Relaxed structures: GaAs0.25Sb0.75/In0.1875Al0.25Ga0.5625As0.3125Sb0.6875 on GaSb(001)

Each layer is strained to the substrate's lattice, and an alloy is one quasirandom cell.

Bulk In0.1875Al0.25Ga0.5625As0.3125Sb0.6875, strained in its (001) plane (4 Al, 5 As, 9 Ga, 3 In and 11 Sb atoms), relaxed in r2SCAN+rVV10:
32
Lattice="8.6394 0 0 0 8.6394 0 0 0 12.0132" pbc="T T T"
Ga 4.334 4.332 0.576
Ga 8.629 4.433 0.643
Ga 0.074 8.542 0.74
In 4.239 8.629 0.676
Sb 2.157 4.34 2.147
Sb 6.482 4.341 2.147
As 2.057 8.609 2.211
Sb 6.567 8.619 2.233
Al 2.093 2.041 3.605
Ga 2.108 6.573 3.643
Ga 6.532 2.179 3.676
Ga 6.51 6.459 3.709
Sb 4.313 2.112 5.077
Sb 4.305 6.526 5.088
Sb 8.628 2.134 5.286
Sb 8.628 6.501 5.288
In 4.297 4.329 6.738
Ga 0.003 4.317 6.778
Al 8.521 0.001 6.924
In 4.426 8.627 6.875
Sb 2.074 4.342 8.383
Sb 6.549 4.329 8.377
Sb 2.099 8.627 8.414
As 6.546 8.628 8.452
Ga 6.448 2.082 9.827
Al 2.253 2.179 9.873
Ga 6.52 6.554 9.879
Al 2.141 6.472 9.951
As 4.345 2.226 11.202
As 4.332 6.414 11.188
Sb 0.016 2.139 11.312
As 0.007 6.516 11.29

A superlattice of the two layers (5 Al, 12 As, 39 Ga, 4 In and 36 Sb atoms), relaxed in r2SCAN:
96
Lattice="8.6394 0 0 0 8.6394 0 0 0 35.6912" pbc="T T T"
Ga 0.04 4.326 0.653
Ga 4.281 4.282 0.679
Ga 0.107 8.635 0.738
Ga 4.21 0.041 0.803
Sb 6.499 4.301 2.145
As 2.13 0.021 2.211
Sb 6.504 0.011 2.18
Sb 2.141 4.308 2.214
Ga 2.149 6.581 3.606
Ga 2.063 2.07 3.662
Ga 6.589 2.16 3.706
Ga 6.48 6.471 3.651
As 0.013 2.143 5.111
Sb 4.318 2.143 5.093
Sb 4.307 6.493 5.145
Sb 0.005 6.49 5.151
Ga 4.323 0.03 6.64
Ga 8.637 0.118 6.567
Ga 0.011 4.196 6.552
Ga 4.305 4.287 6.621
Sb 2.147 0.048 8.114
Sb 6.493 0.049 8.115
Sb 2.143 4.263 8.118
Sb 6.49 4.269 8.12
Ga 2.143 6.476 9.54
Ga 6.492 6.496 9.559
Ga 6.471 2.138 9.728
Ga 2.16 2.155 9.716
As 0.009 2.136 11.047
As 4.303 2.146 11.064
Sb 0.01 6.496 11.061
Sb 4.306 6.488 11.065
Ga 8.633 4.206 12.406
Ga 0.08 0.107 12.506
Ga 4.223 0.12 12.523
Ga 4.325 4.196 12.466
As 2.14 0.066 13.931
Sb 2.127 4.275 13.918
Sb 6.485 0.057 13.959
Sb 6.514 4.258 13.97
Ga 2.14 6.577 15.266
Ga 2.072 2.083 15.422
Ga 6.492 6.489 15.399
Ga 6.598 2.142 15.563
Sb 4.273 6.439 16.831
As 0.062 2.119 16.916
Sb 4.288 2.202 16.89
Sb 0.043 6.511 16.873
Ga 0.053 4.223 18.269
Ga 0.086 0.086 18.379
Ga 4.265 4.329 18.409
In 4.211 8.628 18.546
Sb 6.526 4.302 19.812
Sb 6.615 0.021 19.949
Sb 2.102 4.311 19.932
As 1.993 0.013 19.97
Al 2.085 2.041 21.395
Ga 6.537 2.194 21.42
Ga 6.578 6.449 21.363
Ga 2.04 6.586 21.362
Sb 4.321 6.528 22.712
Sb 4.322 2.117 22.821
Sb 8.617 2.138 23.045
Sb 8.613 6.501 23.04
In 4.295 4.367 24.432
Ga 0.001 4.32 24.517
In 4.429 8.595 24.566
Al 8.514 0.002 24.658
Sb 2.081 4.35 26.098
Sb 6.541 4.337 26.087
Sb 2.103 8.62 26.127
As 6.539 8.62 26.16
Ga 6.446 2.081 27.519
Al 2.25 2.181 27.581
Ga 6.523 6.556 27.582
Al 2.134 6.47 27.671
As 4.353 2.23 28.884
As 4.341 6.414 28.87
Sb 0.004 2.142 29.031
As 8.635 6.513 29.012
Ga 4.365 4.336 30.258
In 4.248 8.631 30.347
Ga 8.602 4.438 30.395
Ga 0.072 8.537 30.477
Sb 2.197 4.347 31.799
Sb 6.448 4.351 31.917
As 2.098 8.604 31.899
Sb 6.535 8.616 31.949
Al 2.145 2.063 33.236
Ga 2.188 6.552 33.306
Ga 6.493 2.152 33.417
Ga 6.446 6.496 33.478
Sb 0.05 2.145 34.872
Sb 4.271 2.121 34.851
Sb 0.049 6.497 34.867
Sb 4.263 6.518 34.954
